Relaxed surfaces of TeGe2Al2O10 (P42/mnm)

Miller indices refer to the conventional cell with roughly a = 4.4 Å, c = 14.5 Å. A slab's termination, or an adsorbate's site, needn't be the most stable one. Unless it was free, the lattice is the bulk crystal's, which may come from another functional.

A (101) slab (12 Al, 12 Ge, 60 O and 6 Te atoms), relaxed in r2SCAN+rVV10:
90
Lattice="4.4125 0 0 0 15.1776 0 0 0 26.9149" pbc="T T F"
O 1.74 2.366 7.089
O 0.466 9.954 7.089
O 3.394 6.956 7.736
O 3.225 14.545 7.736
Al 2.365 0.891 7.859
O 1.409 5.081 7.858
Al 4.254 8.48 7.859
O 0.797 12.67 7.858
Ge 2.081 3.453 8.439
Ge 0.125 11.042 8.439
O 0.966 0.388 8.854
O 3.266 2.003 8.895
O 1.24 7.977 8.854
O 3.352 9.592 8.895
Te 2.21 6.306 9.067
Te 4.408 13.894 9.067
O 3.184 4.666 9.496
O 3.434 12.255 9.496
O 0.94 3.135 9.782
O 1.266 10.724 9.782
Ge 0.034 1.556 10.212
Ge 2.173 9.145 10.212
O 3.067 7.446 10.425
O 3.551 15.035 10.425
O 0.894 5.9 10.475
O 1.312 13.489 10.475
Al 0.007 4.278 10.904
Al 2.199 11.867 10.904
O 1.36 1.081 11.391
O 3.56 2.669 11.393
O 0.847 8.67 11.391
O 3.059 10.258 11.393
Al 4.397 7.054 11.726
Al 2.221 14.643 11.726
O 3.551 5.416 12.124
O 3.068 13.004 12.124
O 1.336 3.868 12.225
O 0.87 11.456 12.225
Ge 2.239 2.165 12.625
Ge 4.379 9.754 12.625
O 3.114 0.576 12.994
O 1.32 6.666 13.027
O 3.505 8.165 12.994
O 0.886 14.255 13.027
Te 2.206 5.023 13.457
Te 0 12.612 13.457
O 0.907 1.881 13.921
O 3.092 3.38 13.888
O 1.299 9.47 13.921
O 3.526 10.969 13.888
Ge 0.033 0.293 14.29
Ge 2.173 7.881 14.29
O 3.076 6.179 14.69
O 3.542 13.768 14.69
O 0.861 4.631 14.791
O 1.345 12.22 14.791
Al 0.015 2.992 15.189
Al 2.191 10.581 15.189
O 3.566 1.377 15.524
O 0.853 7.378 15.521
O 3.053 8.966 15.524
O 1.353 14.966 15.521
Al 4.405 5.769 16.011
Al 2.214 13.357 16.011
O 3.519 4.147 16.44
O 3.1 11.735 16.44
O 1.345 2.6 16.49
O 0.861 10.189 16.49
Ge 2.24 0.901 16.702
Ge 4.379 8.49 16.702
O 3.473 6.911 17.133
O 3.146 14.5 17.133
O 1.228 5.381 17.419
O 0.978 12.97 17.419
Te 2.202 3.741 17.848
Te 0.004 11.33 17.848
O 1.06 0.455 18.02
O 1.146 8.043 18.02
O 3.172 2.069 18.061
O 3.446 9.658 18.061
Ge 2.331 6.593 18.476
Ge 4.287 14.182 18.476
Al 0.159 1.566 19.056
O 3.004 4.965 19.057
Al 2.048 9.155 19.056
O 3.615 12.554 19.057
O 1.019 3.09 19.179
O 1.187 10.679 19.179
O 3.947 0.092 19.825
O 2.672 7.681 19.825

A (101) slab (12 Al, 12 Ge, 60 O and 6 Te atoms), relaxed in r2SCAN+rVV10:
90
Lattice="4.4125 0 0 0 15.1776 0 0 0 27.7308" pbc="T T F"
O 0.753 0.568 7.071
O 3.363 12.444 7.626
Te 0.038 13.988 7.563
O 0.611 3.186 7.845
O 1.645 10.63 7.904
Ge 0.14 1.648 8.503
O 3.128 7.743 8.458
Ge 2.267 9.187 8.715
O 3.447 15.163 8.701
O 0.687 5.892 8.751
O 1.318 13.517 8.866
Al 2.295 11.855 9.139
Al 0.069 4.28 9.177
O 3.431 2.672 9.583
O 1.326 1.08 9.73
O 0.874 8.691 9.709
O 3.23 10.344 9.716
Al 4.249 7.096 9.778
Al 2.256 14.68 10.107
O 3.416 5.423 10.317
O 3.151 13.044 10.375
O 1.263 3.83 10.518
O 0.963 11.471 10.509
Ge 2.239 2.183 10.931
Ge 0.016 9.735 10.974
O 3.472 8.178 11.24
O 3.137 0.602 11.31
O 1.25 6.692 11.346
O 0.931 14.272 11.372
Te 2.16 5.058 11.694
Te 0.05 12.609 11.737
O 3.084 3.4 12.135
O 0.91 1.866 12.227
O 1.328 9.463 12.234
O 3.57 10.977 12.186
Ge 0.029 0.292 12.639
Ge 2.198 7.865 12.603
O 0.862 4.627 13.045
O 3.08 6.179 12.967
O 3.557 13.765 12.978
O 1.372 12.215 13.066
Al 0.014 2.985 13.43
Al 2.215 10.555 13.476
O 3.55 1.376 13.844
O 3.099 8.949 13.83
O 0.893 7.404 13.901
O 1.343 14.976 13.887
Al 0.009 5.797 14.255
Al 2.22 13.368 14.301
O 3.579 4.137 14.664
O 3.069 11.726 14.686
O 1.35 2.587 14.752
O 0.873 10.173 14.763
Ge 2.235 0.883 15.092
Ge 4.405 8.487 15.128
O 1.363 5.375 15.545
O 3.534 6.89 15.497
O 3.116 14.486 15.504
O 0.878 12.952 15.596
Te 2.257 3.743 15.993
Te 4.366 11.295 16.036
O 0.931 0.573 16.421
O 3.137 2.081 16.359
O 3.456 9.66 16.385
O 1.266 8.174 16.49
Ge 2.222 6.618 16.756
Ge 0.033 14.17 16.799
O 3.169 4.882 17.222
O 3.469 12.523 17.213
O 0.944 3.308 17.356
O 1.209 10.929 17.414
Al 0.049 1.672 17.624
O 3.532 0.095 18.001
O 1.023 6.009 18.014
O 3.08 7.661 18.021
Al 2.043 9.257 17.953
O 1.224 13.681 18.148
Al 0.088 4.498 18.592
Al 2.276 12.073 18.553
O 3.524 2.835 18.865
O 1.241 1.19 19.029
Ge 0.06 7.166 19.016
O 2.893 10.461 18.98
Ge 2.346 14.704 19.228
O 0.921 8.61 19.273
O 3.851 5.722 19.827
O 2.817 13.166 19.886
O 1.157 3.908 20.105
Te 2.244 2.364 20.168
O 2.959 0.607 20.66

A (110) slab (16 Al, 16 Ge, 80 O and 8 Te atoms), relaxed in r2SCAN+rVV10:
120
Lattice="6.2401 0 0 0 14.5221 0 0 0 26.0863" pbc="T T F"
O 0 5.781 7.015
O 0 8.741 7.015
O 0 2.931 7.056
O 0 11.591 7.056
O 0 0 7.159
Al 0 1.484 8.105
Al 0 13.038 8.105
O 1.929 1.557 8.21
O 4.312 1.557 8.21
Ge 0 4.283 8.164
O 1.945 4.391 8.235
O 4.295 4.391 8.235
Te 0 7.261 8.162
O 1.969 7.261 8.197
O 4.271 7.261 8.197
O 1.945 10.131 8.235
O 4.295 10.131 8.235
Ge 0 10.239 8.164
O 1.929 12.965 8.21
O 4.312 12.965 8.21
Te 3.12 0 8.424
Al 3.12 5.813 8.456
Al 3.12 8.709 8.456
Ge 3.12 3.035 8.562
Ge 3.12 11.487 8.562
O 0 0 9.536
O 0 2.916 9.543
O 0 5.824 9.5
O 0 8.698 9.5
O 0 11.606 9.543
O 3.12 0 10.294
O 3.12 2.894 10.334
O 3.12 5.801 10.28
O 3.12 8.721 10.28
O 3.12 11.628 10.334
Te 0 0 11.413
Ge 0 3.001 11.382
Al 0 5.791 11.375
Al 0 8.731 11.375
Ge 0 11.521 11.382
O 1.239 1.478 11.479
O 5.001 1.478 11.479
O 1.242 4.392 11.462
O 4.998 4.392 11.462
O 1.208 7.261 11.465
Te 3.12 7.261 11.523
O 5.032 7.261 11.465
O 1.242 10.13 11.462
O 4.998 10.13 11.462
O 1.239 13.044 11.479
O 5.001 13.044 11.479
Al 3.12 1.484 11.588
Ge 3.12 4.288 11.587
Ge 3.12 10.234 11.587
Al 3.12 13.038 11.588
O 3.12 0 12.726
O 3.12 2.906 12.78
O 3.12 5.802 12.755
O 3.12 8.72 12.755
O 3.12 11.616 12.78
O 0 2.906 13.306
O 0 5.802 13.331
O 0 8.72 13.331
O 0 11.616 13.306
O 0 0 13.36
Al 0 1.484 14.499
Ge 0 4.288 14.499
Ge 0 10.234 14.499
Al 0 13.038 14.499
O 1.881 1.478 14.607
O 4.359 1.478 14.607
O 1.878 4.392 14.624
O 4.362 4.392 14.624
Te 0 7.261 14.564
O 1.912 7.261 14.621
O 4.329 7.261 14.621
O 1.878 10.13 14.624
O 4.362 10.13 14.624
O 1.881 13.044 14.607
O 4.359 13.044 14.607
Te 3.12 0 14.673
Ge 3.12 3.001 14.704
Al 3.12 5.791 14.712
Al 3.12 8.731 14.712
Ge 3.12 11.521 14.704
O 0 0 15.792
O 0 2.894 15.753
O 0 5.801 15.806
O 0 8.721 15.806
O 0 11.628 15.753
O 3.12 2.916 16.544
O 3.12 11.606 16.544
O 3.12 0 16.551
O 3.12 5.824 16.587
O 3.12 8.698 16.587
Ge 0 3.035 17.524
Ge 0 11.487 17.524
Al 0 5.813 17.631
Al 0 8.709 17.631
Te 0 0 17.662
O 1.192 1.557 17.876
O 5.049 1.557 17.876
Ge 3.12 4.283 17.923
O 1.175 4.391 17.851
O 5.065 4.391 17.851
O 1.151 7.261 17.889
Te 3.12 7.261 17.925
O 5.089 7.261 17.889
O 1.175 10.131 17.851
O 5.065 10.131 17.851
Ge 3.12 10.239 17.923
O 1.192 12.965 17.876
O 5.049 12.965 17.876
Al 3.12 1.484 17.982
Al 3.12 13.038 17.982
O 3.12 0 18.928
O 3.12 2.931 19.03
O 3.12 11.591 19.03
O 3.12 5.781 19.072
O 3.12 8.741 19.072

A (201) slab (20 Al, 20 Ge, 100 O and 10 Te atoms), relaxed in r2SCAN+rVV10:
150
Lattice="4.4125 0 0 0 29.3774 0 0 0 27.1131" pbc="T T F"
O 0.497 9.621 7.1
O 0.737 12.462 7.5
O 0.741 15.343 7.948
Al 4.285 8.229 8.042
O 1.731 1.983 8.107
O 3.417 6.707 8.108
Ge 0.13 10.849 8.308
O 0.64 18.139 8.373
O 1.443 4.817 8.476
Te 0.125 13.773 8.736
O 0.6 21.011 8.835
O 3.371 9.476 8.918
Al 2.356 0.617 9.094
O 1.27 7.856 9.09
O 3.436 12.209 9.198
O 0.628 23.884 9.188
O 3.227 28.484 9.2
Ge 2.091 3.245 9.279
Ge 0.151 16.75 9.254
Te 2.24 6.189 9.509
Al 0.101 19.495 9.482
O 0.802 26.621 9.605
O 1.296 10.727 9.66
O 3.436 15.039 9.665
O 3.272 1.897 9.929
Al 0.09 22.314 9.875
O 1.356 13.507 10.103
O 0.958 0.28 10.152
O 3.212 4.639 10.156
O 3.426 17.865 10.162
Ge 2.194 9.165 10.283
Ge 0.147 25.016 10.404
O 1.326 16.308 10.538
O 3.431 20.717 10.542
O 0.952 3.138 10.65
Te 4.404 27.979 10.61
O 3.098 7.53 10.703
Al 2.245 11.939 10.712
O 1.266 19.161 10.932
O 0.924 5.996 10.959
O 3.434 23.587 10.966
Al 2.262 14.846 11.169
Ge 0.041 1.589 11.294
O 3.098 10.422 11.317
O 1.263 22.124 11.345
O 3.441 26.442 11.287
O 0.876 8.873 11.518
Al 0.025 4.409 11.59
Ge 2.242 17.631 11.574
O 3.128 13.248 11.705
O 1.308 24.968 11.777
O 3.547 29.357 11.774
Te 2.179 20.557 11.935
Al 0.015 7.3 12.037
O 0.902 11.726 12.026
O 1.315 27.83 12.066
O 3.143 16.085 12.18
O 3.571 2.903 12.3
Ge 2.244 23.481 12.387
O 1.362 1.326 12.544
O 0.92 14.589 12.46
O 3.578 5.739 12.64
Ge 0.003 10.096 12.625
O 3.09 18.959 12.618
Al 2.214 26.262 12.733
O 0.922 17.484 12.912
O 1.345 4.214 12.964
O 3.095 21.848 13.015
Te 0.033 13.041 13.115
Al 2.213 29.125 13.13
O 3.537 8.571 13.17
O 0.872 20.334 13.349
O 1.341 7.099 13.398
O 3.125 24.751 13.396
Ge 0.052 16.009 13.53
Ge 2.258 2.545 13.583
O 3.548 11.455 13.715
O 0.919 23.18 13.717
O 3.078 27.597 13.764
O 1.33 9.982 13.943
Te 2.239 5.513 13.998
Al 0.007 18.806 13.983
O 3.551 14.34 14.149
O 0.889 26.083 14.098
O 3.129 1.07 14.201
Al 0.007 21.669 14.38
Ge 2.209 8.457 14.488
O 1.372 12.815 14.473
O 0.884 28.972 14.495
O 3.569 17.228 14.569
O 3.127 3.964 14.653
Ge 0.037 24.45 14.726
O 1.364 15.65 14.813
O 0.937 2.469 14.933
O 3.522 20.101 15.047
O 3.108 6.827 15.087
Al 2.222 11.253 15.076
Te 4.385 27.374 15.178
O 1.34 18.574 15.339
O 3.514 22.963 15.337
O 0.922 5.306 15.408
Ge 0.035 0.923 15.539
Al 2.232 14.144 15.524
O 3.082 9.681 15.596
O 0.891 8.132 15.797
Ge 2.247 16.965 15.819
O 1.234 21.489 15.826
O 3.469 25.807 15.768
Al 0.056 3.708 15.944
O 1.228 24.344 16.147
O 3.13 12.557 16.154
O 3.473 28.77 16.181
Al 0.039 6.614 16.401
O 0.892 11.024 16.41
O 3.158 15.416 16.463
Te 2.198 19.952 16.503
O 3.532 2.245 16.575
O 1.225 27.214 16.571
Ge 2.353 22.915 16.709
Ge 4.4 9.389 16.83
O 1.22 0.688 16.951
O 3.563 5.046 17.01
O 1.006 13.915 16.957
O 3.164 18.274 16.961
O 1.066 16.657 17.184
Al 2.296 25.617 17.238
O 1.23 3.514 17.448
O 3.502 7.827 17.453
O 3.008 21.31 17.508
Te 0.034 12.365 17.604
Al 2.307 28.436 17.631
Ge 4.297 15.309 17.834
Ge 2.357 1.804 17.859
O 1.229 6.345 17.915
O 1.021 19.447 17.913
O 2.835 24.047 17.925
O 3.477 10.698 18.023
Al 0.15 17.937 18.019
O 1.164 9.077 18.195
O 2.806 26.92 18.278
Te 2.331 4.781 18.377
O 3.649 13.736 18.637
O 2.846 0.415 18.74
Ge 2.336 7.704 18.805
O 1.21 11.847 19.005
O 3.938 16.571 19.006
Al 2.079 10.325 19.071
O 2.947 3.211 19.165
O 2.943 6.092 19.613
O 2.704 8.932 20.013

A (203) slab (24 Al, 24 Ge, 120 O and 12 Te atoms), relaxed in r2SCAN+rVV10:
180
Lattice="4.4125 0 0 0 31.9185 0 0 0 28.508" pbc="T T F"
O 1.734 2.041 7.13
O 3.251 30.901 7.379
Al 2.363 0.488 7.708
O 0.453 9.574 8.074
O 1.403 4.644 8.218
O 3.383 6.518 8.333
Ge 2.083 2.969 8.598
Al 4.241 8.017 8.649
O 0.949 31.772 8.62
O 1.642 26.71 8.686
O 3.531 28.49 8.677
Te 4.309 30.131 8.781
O 3.266 1.458 8.874
O 3.11 23.779 8.983
O 1.727 17.092 9.072
O 0.786 12.163 9.187
O 3.209 14.035 9.309
Ge 2.237 25.205 9.346
Te 2.2 5.713 9.574
O 1.227 7.387 9.572
Ge 0.112 10.482 9.553
Al 2.353 15.539 9.632
O 3.18 4.031 9.792
O 3.339 8.98 9.819
O 0.937 2.497 9.891
O 1.367 29.517 9.872
Al 2.271 27.793 10.026
Ge 0.035 0.91 10.156
O 1.374 19.664 10.173
O 3.528 31.126 10.182
O 0.824 24.616 10.281
O 3.461 21.425 10.366
Al 4.108 23.083 10.365
Te 4.395 13.227 10.542
O 3.178 26.244 10.502
O 0.956 14.897 10.551
Ge 2.061 18.011 10.55
O 1.252 9.986 10.845
O 3.423 11.538 10.756
O 3.245 16.486 10.817
O 0.885 5.13 10.922
O 3.058 6.662 11.065
Ge 2.161 8.374 11.072
O 1.357 0.241 11.22
Al 4.41 3.487 11.16
O 3.544 1.834 11.439
O 0.916 27.303 11.387
Al 2.22 30.489 11.408
Te 2.165 20.76 11.519
O 1.213 22.441 11.457
O 3.098 28.845 11.452
Ge 0 25.547 11.658
O 0.919 17.498 11.843
O 3.119 19.038 11.782
O 3.429 23.978 11.796
O 1.299 12.629 11.888
O 3.544 14.164 12.044
Ge 0.02 15.894 12.049
Al 2.188 10.978 12.098
O 0.838 7.745 12.182
Al 4.385 6.11 12.316
O 1.324 2.892 12.406
O 3.049 9.318 12.384
O 3.535 4.442 12.503
Ge 2.223 1.149 12.609
O 0.873 29.962 12.554
Te 0.009 28.254 12.766
O 3.105 31.458 12.754
O 0.843 20.16 12.867
O 1.291 25.093 12.865
Ge 2.123 23.42 12.993
O 3.535 26.594 13.031
Al 4.393 18.511 13.083
O 2.989 21.698 13.05
O 1.345 15.253 13.155
Al 2.21 13.619 13.267
O 0.861 10.387 13.364
O 3.556 16.827 13.384
Ge 4.368 8.658 13.544
O 3.053 11.936 13.463
O 1.307 5.554 13.557
O 3.491 7.041 13.709
O 0.886 0.699 13.828
Te 2.192 3.873 13.781
O 3.08 2.192 13.993
O 1.345 27.712 14.039
Ge 0.017 30.975 14.007
O 0.797 22.817 14.12
O 3.533 29.258 14.13
Al 4.372 21.166 14.227
Al 2.166 25.999 14.281
O 1.327 17.907 14.378
O 3.003 24.348 14.387
O 0.874 13.054 14.515
Ge 2.224 16.19 14.501
O 3.551 19.453 14.469
Te 4.398 11.374 14.727
O 3.092 14.547 14.68
O 1.285 8.205 14.799
O 0.847 3.311 15.045
Ge 2.162 6.588 14.964
O 3.513 9.692 14.951
O 3.067 4.859 15.144
O 1.349 30.339 15.124
Al 0.004 1.628 15.241
Al 2.187 28.654 15.425
O 3.551 31.912 15.353
O 1.329 20.571 15.477
Ge 4.329 23.745 15.515
O 0.782 25.467 15.458
O 3.497 22.073 15.643
O 3.049 27.005 15.641
Te 2.216 18.911 15.742
O 0.899 15.708 15.754
Ge 0.016 14.098 15.898
O 1.329 10.805 16.005
O 3.08 17.203 15.954
O 0.843 5.928 16.124
O 3.531 12.355 16.102
Al 2.178 9.137 16.192
O 3.044 7.501 16.326
Al 4.394 4.268 16.41
O 1.338 1.083 16.464
Ge 2.226 31.271 16.459
O 3.506 2.618 16.62
O 1.223 23.187 16.712
O 0.913 28.127 16.726
O 3.126 29.667 16.665
Ge 2.206 21.618 16.85
Te 4.371 26.405 16.989
O 1.338 13.413 17.069
Al 0.014 16.676 17.099
O 0.891 18.321 17.056
O 3.122 19.862 17.121
O 3.419 24.724 17.051
Al 2.204 11.76 17.348
O 3.563 15.006 17.288
Ge 4.368 6.872 17.436
O 0.851 8.585 17.443
O 3.091 10.116 17.586
O 3.458 5.261 17.663
O 1.039 30.679 17.691
O 1.217 3.708 17.752
O 3.162 0.35 17.957
Te 2.188 2.02 17.966
O 0.972 20.921 18.006
Ge 4.268 29.154 17.958
Al 1.902 24.082 18.143
O 1.255 25.74 18.142
O 3.03 22.549 18.227
O 1.322 16.039 18.326
O 3.581 27.501 18.335
Ge 2.241 14.337 18.352
Al 0.065 19.372 18.482
O 3.143 12.749 18.617
O 3.574 17.648 18.636
O 1.132 6.266 18.689
O 0.974 11.216 18.716
O 3.433 7.859 18.936
Te 4.407 9.533 18.934
Al 0.146 31.627 18.876
Ge 2.319 4.764 18.955
O 1.003 1.211 19.199
Ge 0.031 21.96 19.162
O 2.992 3.084 19.321
O 3.933 30.073 19.436
O 0.904 23.386 19.525
O 1.06 13.788 19.634
Te 2.103 17.034 19.727
O 1.325 18.675 19.831
O 3.849 20.456 19.822
Al 2.035 7.229 19.859
Ge 4.289 12.277 19.91
O 3.156 15.393 19.888
O 1.177 8.729 20.175
O 3.609 10.603 20.29
O 2.66 5.673 20.434
Al 0.157 14.759 20.8
O 1.045 16.264 21.129
O 3.941 13.206 21.378

A (110) slab (16 Al, 16 Ge, 80 O and 8 Te atoms), relaxed in r2SCAN+rVV10:
120
Lattice="6.2401 0 0 0 14.5221 0 0 0 27.4569" pbc="T T F"
O 0 0 7.126
O 3.12 5.798 7.674
O 3.12 8.724 7.674
O 3.12 2.879 7.841
O 3.12 11.643 7.841
Ge 3.12 4.325 8.809
Te 3.12 7.261 8.848
Ge 3.12 10.197 8.809
Te 0 0 8.897
O 1.175 4.392 8.92
O 5.065 4.392 8.92
O 1.153 7.261 8.883
O 5.087 7.261 8.883
O 1.175 10.13 8.92
O 5.065 10.13 8.92
O 1.227 1.566 9.06
O 5.013 1.566 9.06
Al 0 5.803 9.136
Al 0 8.719 9.136
O 1.227 12.956 9.06
O 5.013 12.956 9.06
Al 3.12 1.709 9.159
Ge 0 3.006 9.249
Ge 0 11.516 9.249
Al 3.12 12.813 9.159
O 3.12 0 10.067
O 3.12 5.821 10.175
O 3.12 8.701 10.175
O 3.12 3.029 10.351
O 3.12 11.493 10.351
O 0 0 10.908
O 0 2.929 11.033
O 0 5.795 10.964
O 0 8.727 10.964
O 0 11.593 11.033
Te 3.12 0 12.103
O 1.892 1.458 12.12
O 4.348 1.458 12.12
Al 3.12 5.801 12.064
O 1.913 7.261 12.133
O 4.328 7.261 12.133
Al 3.12 8.721 12.064
O 1.892 13.064 12.12
O 4.348 13.064 12.12
Al 0 1.439 12.17
Ge 3.12 3.031 12.161
O 1.875 4.409 12.21
O 4.365 4.409 12.21
Te 0 7.261 12.196
O 1.875 10.113 12.21
O 4.365 10.113 12.21
Ge 3.12 11.491 12.161
Al 0 13.083 12.17
Ge 0 4.294 12.276
Ge 0 10.228 12.276
O 0 0 13.402
O 0 2.862 13.436
O 0 5.818 13.437
O 0 8.704 13.437
O 0 11.66 13.436
O 3.12 2.862 14.02
O 3.12 5.818 14.019
O 3.12 8.704 14.019
O 3.12 11.66 14.02
O 3.12 0 14.054
Ge 3.12 4.294 15.181
O 1.245 4.409 15.247
O 4.995 4.409 15.247
O 1.245 10.113 15.247
O 4.995 10.113 15.247
Ge 3.12 10.228 15.181
Al 3.12 1.439 15.287
O 1.228 1.458 15.337
O 5.012 1.458 15.337
Ge 0 3.031 15.296
O 1.207 7.261 15.324
Te 3.12 7.261 15.26
O 5.033 7.261 15.324
Ge 0 11.491 15.296
O 1.228 13.064 15.337
Al 3.12 13.083 15.287
O 5.012 13.064 15.337
Te 0 0 15.354
Al 0 5.801 15.393
Al 0 8.721 15.393
O 3.12 2.929 16.424
O 3.12 11.593 16.424
O 3.12 0 16.549
O 3.12 5.795 16.493
O 3.12 8.727 16.493
O 0 3.029 17.106
O 0 11.493 17.106
O 0 5.821 17.282
O 0 8.701 17.282
O 0 0 17.39
Ge 3.12 3.006 18.208
Ge 3.12 11.516 18.208
Al 0 1.709 18.298
Al 3.12 5.803 18.321
Al 3.12 8.719 18.321
Al 0 12.813 18.298
O 1.893 1.566 18.396
O 4.347 1.566 18.396
O 1.893 12.956 18.396
O 4.347 12.956 18.396
O 1.945 4.392 18.537
O 4.295 4.392 18.537
O 1.945 10.13 18.537
O 4.295 10.13 18.537
Te 3.12 0 18.56
Ge 0 4.325 18.648
Te 0 7.261 18.609
O 1.967 7.261 18.574
O 4.273 7.261 18.574
Ge 0 10.197 18.648
O 0 2.879 19.616
O 0 11.643 19.616
O 0 5.798 19.782
O 0 8.724 19.782
O 3.12 0 20.331

A (101) slab (20 Al, 20 Ge, 100 O and 10 Te atoms), relaxed in r2SCAN+rVV10 with the first 58 atoms held:
150
Lattice="4.4125 0 0 0 15.1776 0 0 0 35.3586" pbc="T T F"
O 0.872 1.872 13.895
O 3.074 3.364 13.86
O 1.334 9.461 13.895
O 3.545 10.953 13.86
Ge 0 0.3 14.328
Ge 2.206 7.888 14.328
O 3.074 6.178 14.715
O 3.545 13.767 14.715
O 0.85 4.629 14.755
O 1.356 12.218 14.755
Al 0 2.967 15.138
Al 2.206 10.556 15.138
O 3.541 1.365 15.563
O 0.872 7.399 15.574
O 3.078 8.954 15.563
O 1.334 14.987 15.574
Al 0 5.797 15.998
Al 2.206 13.386 15.998
O 1.339 2.585 16.422
O 3.563 4.135 16.381
O 0.868 10.174 16.422
O 3.056 11.724 16.381
Ge 2.206 0.875 16.809
Ge 0 8.464 16.809
O 3.541 6.892 17.242
O 3.078 14.48 17.242
O 1.339 5.4 17.277
O 0.868 12.989 17.277
Te 2.206 3.74 17.679
Te 0 11.329 17.679
O 0.872 0.589 18.116
O 3.074 2.081 18.082
O 1.334 8.178 18.116
O 3.545 9.67 18.082
Ge 2.206 6.606 18.55
Ge 0 14.195 18.55
O 3.074 4.895 18.937
O 3.545 12.484 18.937
O 0.85 3.346 18.977
O 1.356 10.935 18.977
Al 0 1.684 19.36
Al 2.206 9.273 19.36
O 3.541 0.082 19.785
O 0.872 6.116 19.796
O 3.078 7.671 19.785
O 1.334 13.705 19.796
Al 0 4.514 20.22
Al 2.206 12.103 20.22
O 1.339 1.303 20.643
O 3.563 2.852 20.603
O 0.868 8.891 20.643
O 3.056 10.441 20.603
Ge 0 7.181 21.031
Ge 2.206 14.77 21.031
O 1.339 4.117 21.499
O 3.541 5.609 21.464
O 0.868 11.706 21.499
O 3.078 13.198 21.464
O 1.732 2.364 7.084
O 0.474 9.953 7.084
O 3.402 6.952 7.736
O 3.217 14.541 7.736
Al 2.356 0.889 7.853
O 1.413 5.082 7.857
Al 4.262 8.477 7.853
O 0.794 12.67 7.857
Ge 2.077 3.451 8.435
Ge 0.129 11.039 8.435
O 0.958 0.386 8.849
O 1.248 7.975 8.849
O 3.261 2.001 8.886
O 3.358 9.59 8.886
Te 2.216 6.304 9.067
Te 4.402 13.893 9.067
O 3.185 4.664 9.498
O 3.434 12.253 9.498
O 0.934 3.132 9.774
O 1.272 10.721 9.774
Ge 0.025 1.554 10.205
Ge 2.181 9.143 10.205
O 3.073 7.444 10.426
O 3.546 15.033 10.426
O 0.898 5.9 10.478
O 1.308 13.489 10.478
Al 0.008 4.275 10.9
Al 2.199 11.864 10.9
O 1.354 1.078 11.378
O 3.554 2.664 11.385
O 0.852 8.666 11.378
O 3.064 10.253 11.385
Al 4.408 7.056 11.732
Al 2.211 14.644 11.732
O 3.559 5.418 12.131
O 3.06 13.007 12.131
O 1.336 3.87 12.211
O 0.87 11.459 12.211
Ge 2.224 2.159 12.612
Ge 4.394 9.748 12.612
O 3.093 0.573 13.004
O 1.33 6.678 13.047
O 3.526 8.162 13.004
O 0.876 14.267 13.047
Te 2.204 5.027 13.449
Te 0.002 12.616 13.449
Te 2.208 2.454 21.909
Te 4.411 10.042 21.909
O 3.082 0.803 22.312
O 3.537 8.391 22.312
O 1.32 6.907 22.355
O 0.886 14.496 22.355
Ge 2.188 5.322 22.747
Ge 0.018 12.911 22.747
O 3.076 3.61 23.148
O 3.542 11.199 23.148
O 0.854 2.063 23.227
O 1.353 9.652 23.227
Al 0.005 0.425 23.627
Al 2.202 8.014 23.627
O 0.858 4.817 23.974
O 3.058 6.403 23.981
O 1.348 12.405 23.974
O 3.56 13.992 23.981
Al 4.405 3.206 24.459
Al 2.214 10.794 24.459
O 1.339 0.037 24.933
O 3.514 1.581 24.881
O 0.867 7.625 24.933
O 3.104 9.169 24.881
Ge 4.387 5.927 25.154
Ge 2.232 13.515 25.154
O 3.478 4.349 25.585
O 3.141 11.937 25.585
O 1.227 2.817 25.861
O 0.979 10.406 25.861
Te 2.196 1.176 26.291
Te 0.01 8.765 26.291
O 1.152 5.48 26.473
O 3.454 7.095 26.51
O 1.055 13.069 26.473
O 3.164 14.684 26.51
Ge 2.335 4.03 26.924
Ge 4.283 11.619 26.924
O 3 2.399 27.501
Al 2.056 6.592 27.506
O 3.619 9.988 27.501
Al 0.15 14.181 27.506
O 1.011 0.529 27.622
O 1.195 8.117 27.622
O 2.68 5.117 28.275
O 3.939 12.706 28.275
